Monoclinic ScCo3O6 from first principles

This crystal was modelled from YCo3O6 (C2/m; itself a constructed crystal) by replacing Y by Sc.

The geometry is from HSE06 (VASP, 520 eV cutoff) under symmetry constraints. Single-point runs followed with local-orbital PBEsol+U (SIESTA; U = 3.5 eV on Co 3d). Values from r2SCAN (VASP) and the machine-learned potential SevenNet-0 follow a separate relaxation.

Computing times, on virtual CPUs of a shared AMD EPYC server
Method | k-points | One run
HSE06 (VASP) | 3×3×3 | not given
r2SCAN (VASP) | 6×6×5 | not given
PBEsol+U (SIESTA) | 6×6×5 | 87 s on 4 CPUs
TPSS (VASP) | 6×6×5 | not given
SevenNet-0 | n/a | under 1 s on 1 CPU
One run is the wall time to compute the 10-atom cell from scratch, at fixed geometry with those k-points, plus any analysis of its bands, orbitals and charges, which differs between methods. Semilocal runs correct the energies, forces and stresses of HSE06 (VASP) for a coarse k-mesh, and a single run's time leaves them out.

The properties listed below are for a state with no moment on Co. Optical values are for the mean permittivity over polarisations, from direct transitions, broadened by 0.1 eV or more, and lack excitons, local fields and phonons. They have a k-mesh of their own (10×10×8), which can leave them a few per cent off. For HSE06 they come from its own bands, often on a coarser mesh. The onset of absorption is not the band gap. In tests on known crystals, it was typically 23% too low in PBEsol and 8% too low in r2SCAN, but 9% too high with the hybrid HSE06. In tests on transparent crystals, the index at 589 nm was typically 11% too high in PBEsol and 6% too high in r2SCAN, and 3 or 4% off with the hybrid HSE06. The HSE06 k-mesh is coarse, which can put its gap about 0.05 eV off.

data_ScCo3O6
_symmetry_space_group_name_H-M 'C2/m'
_symmetry_Int_Tables_number 12
_cell_length_a 4.846
_cell_length_b 8.377
_cell_length_c 5.145
_cell_angle_alpha 90
_cell_angle_beta 108.34
_cell_angle_gamma 90
loop_
_atom_site_label
_atom_site_fract_x
_atom_site_fract_y
_atom_site_fract_z
O1 0.2259 0 0.704
O2 0.2597 0.1623 0.2932
Co1 0 0.5 0.5
Co2 0 0.1688 0.5
Sc1 0 0 0

Sc has 6 O at 2.12 to 2.14 Å; Co has 6 O at 1.89 to 1.93 Å.

At 0 K, SevenNet-0 finds no imaginary vibration in a supercell of 80 atoms.

Property | HSE06 | r2SCAN | PBEsol+U | SevenNet-0
Band gap (eV) | 4.05 | 1.71 | 2.06 | n/a
Formation energy (eV/atom) | −1.973 | −1.952 | n/a | n/a
Volume per atom (Å³) | 9.91 | 9.96 | n/a | 10.81
Onset of strong absorption (10 per μm), in eV | 4.37 | 2.09 | n/a | n/a
Reflectance at 589 nm (%) | 14.9 | 28.9 | n/a | n/a
Refractive index at 589 nm | 2.26 | 3.24 | n/a | n/a

In HSE06 the gap is indirect. PBEsol in the program VASP disagrees on the reflectance at 589 nm, giving 36.3%.